Relaxed structures: Im-3m W(110) on Pmmn Cu3Al(100)

10 cells of W(110) on 3 of Cu3Al(100), with [3-31] along [01-1]; the film is strained by −1.2% and −1.3% in the plane and +1.1% along its normal. The learned potential PET-MAD placed the film on the substrate, for up to three pairs of terminations. DFT then relaxed up to 6 Å on each side of the interface, with the rest of the substrate held and the rest of the film rigid, and the same atoms of each slab alone.

The strained slab of Im-3m W(110) alone (W60), relaxed in r2SCAN+rVV10:
60
Lattice="4.4982 5.0961 0 -8.9964 5.0961 0 0 0 25.6" pbc="T T F"
W -0.384 0.797 7.222
W -4.882 3.345 7.222
W -2.183 3.345 7.222
W 0.516 3.345 7.222
W -6.681 5.893 7.222
W -3.982 5.893 7.222
W -1.283 5.893 7.222
W 1.415 5.893 7.222
W -5.782 8.441 7.222
W -3.082 8.441 7.222
W -1.284 2.072 9.408
W 1.415 2.072 9.409
W -5.782 4.62 9.409
W -3.084 4.62 9.408
W -0.384 4.62 9.409
W 2.314 4.62 9.409
W -4.883 7.168 9.409
W -2.184 7.168 9.409
W 0.515 7.168 9.409
W -3.983 9.716 9.409
W -0.385 0.799 11.678
W -4.883 3.347 11.678
W -2.184 3.347 11.678
W 0.515 3.347 11.678
W -6.683 5.895 11.678
W -3.984 5.895 11.678
W -1.285 5.895 11.678
W 1.414 5.895 11.678
W -5.783 8.443 11.678
W -3.084 8.443 11.678
W -1.285 2.073 13.931
W 1.414 2.073 13.931
W -5.783 4.621 13.931
W -3.084 4.621 13.931
W -0.385 4.621 13.931
W 2.313 4.621 13.931
W -4.884 7.169 13.931
W -2.185 7.169 13.931
W 0.514 7.169 13.931
W -3.984 9.717 13.931
W -0.384 0.798 16.179
W -4.882 3.346 16.179
W -2.183 3.346 16.179
W 0.516 3.346 16.179
W -6.681 5.894 16.179
W -3.982 5.894 16.179
W -1.283 5.894 16.179
W 1.416 5.894 16.179
W -5.781 8.442 16.179
W -3.082 8.442 16.179
W -1.282 2.069 18.358
W 1.417 2.069 18.358
W -5.781 4.617 18.358
W -3.082 4.617 18.358
W -0.383 4.617 18.358
W 2.316 4.617 18.358
W -4.881 7.165 18.358
W -2.182 7.165 18.358
W 0.517 7.165 18.358
W -3.981 9.713 18.358
